Relaxed point defects in SiC (P63mc)

Each is one defect in a periodic cell, named by the atoms that it adds and removes. Nearby atoms may have rearranged, and its site needn't be the most stable one. Unless it was free, the lattice is the bulk crystal's, which may come from another functional.

Pd in place of one Si atom (C72PdSi71, charge +1, atomic moments summing to 0.7 μB), relaxed in r2SCAN:
144
Lattice="9.237 0 0 4.6185 7.9994 0 0 0 20.1366" pbc="T T T"
C 1.657 2.757 1.824
C 7.576 2.777 1.807
C 3.079 0.001 1.889
C 6.161 0.004 1.889
C 4.619 2.68 1.874
C 3.088 5.335 1.878
C 6.154 5.34 1.881
C 9.236 5.349 1.884
C 4.631 7.852 1.866
Si 3.102 1.757 2.536
Si 6.151 1.768 2.526
Pd 9.239 1.792 2.507
Si 4.629 4.455 2.519
Si 7.695 4.486 2.514
Si 10.769 4.494 2.529
Si 6.186 7.093 2.536
Si 9.241 7.121 2.52
Si 12.293 7.103 2.541
C 3.09 1.775 4.41
C 6.172 1.775 4.405
C 4.628 4.442 4.401
C 7.709 4.442 4.398
C 10.784 4.443 4.405
C 6.174 7.097 4.414
C 9.248 7.111 4.407
C 12.321 7.1 4.414
C 9.261 1.741 4.554
Si 4.635 0.889 5.049
Si 3.093 3.557 5.043
Si 6.172 3.557 5.041
Si 9.247 3.576 5.05
Si 4.633 6.217 5.049
Si 1.585 0.859 5.069
Si 7.687 0.865 5.064
Si 7.716 6.218 5.051
Si 10.784 6.221 5.054
C 4.638 0.894 6.934
C 7.711 0.89 6.95
C 3.095 3.559 6.93
C 6.175 3.56 6.929
C 9.254 3.557 6.941
C 4.635 6.226 6.935
C 7.717 6.224 6.935
C 10.792 6.225 6.936
C 1.566 0.887 6.955
Si 3.1 1.782 7.569
Si 6.169 1.784 7.568
Si 9.254 1.776 7.567
Si 4.632 4.446 7.561
Si 7.708 4.446 7.565
Si 10.794 4.447 7.565
Si 6.174 7.105 7.57
Si 9.251 7.113 7.567
Si 12.33 7.107 7.569
C 3.092 1.781 9.448
C 6.168 1.781 9.447
C 9.249 1.779 9.447
C 4.629 4.446 9.443
C 7.708 4.445 9.446
C 10.787 4.446 9.446
C 6.169 7.111 9.449
C 9.248 7.114 9.447
C 12.327 7.112 9.448
Si 0.008 -0.001 10.074
Si 3.087 0.001 10.074
Si 6.166 0.001 10.074
Si 1.548 2.667 10.074
Si 4.627 2.668 10.075
Si 7.706 2.667 10.073
Si 3.088 5.332 10.074
Si 6.165 5.332 10.074
Si 9.245 5.334 10.072
C 0.003 0 11.957
C 3.083 0.001 11.958
C 6.161 0.001 11.958
C 1.543 2.667 11.957
C 4.622 2.667 11.958
C 7.701 2.667 11.957
C 3.082 5.333 11.957
C 6.161 5.332 11.958
C 9.241 5.333 11.956
Si 1.54 0.887 12.58
Si 4.619 0.887 12.581
Si 7.698 0.887 12.58
Si 3.079 3.553 12.58
Si 6.159 3.553 12.58
Si 9.238 3.554 12.579
Si 4.619 6.22 12.579
Si 7.698 6.22 12.579
Si 10.777 6.22 12.58
C 1.536 0.887 14.467
C 4.615 0.886 14.468
C 7.694 0.887 14.467
C 3.075 3.553 14.466
C 6.155 3.553 14.466
C 9.234 3.554 14.466
C 4.615 6.222 14.465
C 7.694 6.221 14.466
C 10.773 6.221 14.467
Si 3.073 1.773 15.092
Si 6.152 1.773 15.092
Si 9.231 1.774 15.091
Si 4.612 4.442 15.085
Si 7.691 4.442 15.089
Si 10.77 4.442 15.09
Si 6.153 7.107 15.091
Si 9.231 7.106 15.094
Si 12.31 7.107 15.092
C 3.07 1.773 16.99
C 6.147 1.774 16.989
C 9.227 1.775 16.989
C 4.606 4.444 16.978
C 7.686 4.443 16.984
C 10.767 4.442 16.986
C 6.149 7.107 16.988
C 9.227 7.106 16.992
C 12.306 7.107 16.989
Si 1.533 0.887 17.602
Si 4.612 0.886 17.609
Si 7.69 0.888 17.603
Si 3.074 3.557 17.592
Si 6.146 3.559 17.591
Si 9.228 3.559 17.595
Si 4.612 6.222 17.599
Si 7.69 6.221 17.608
Si 10.77 6.222 17.608
C 1.535 0.894 19.503
C 4.614 0.89 19.507
C 7.691 0.896 19.502
C 3.082 3.565 19.486
C 6.137 3.569 19.479
C 9.23 3.568 19.49
C 4.614 6.218 19.497
C 7.691 6.226 19.504
C 10.773 6.226 19.505
Si 3.078 0.004 20.129
Si 6.156 0.005 20.128
Si 9.233 0.007 20.102
Si 4.616 2.671 20.113
Si 7.685 2.686 20.079
Si 10.773 2.682 20.077
Si 6.156 5.339 20.126
Si 9.234 5.344 20.125
Si 12.312 5.34 20.12
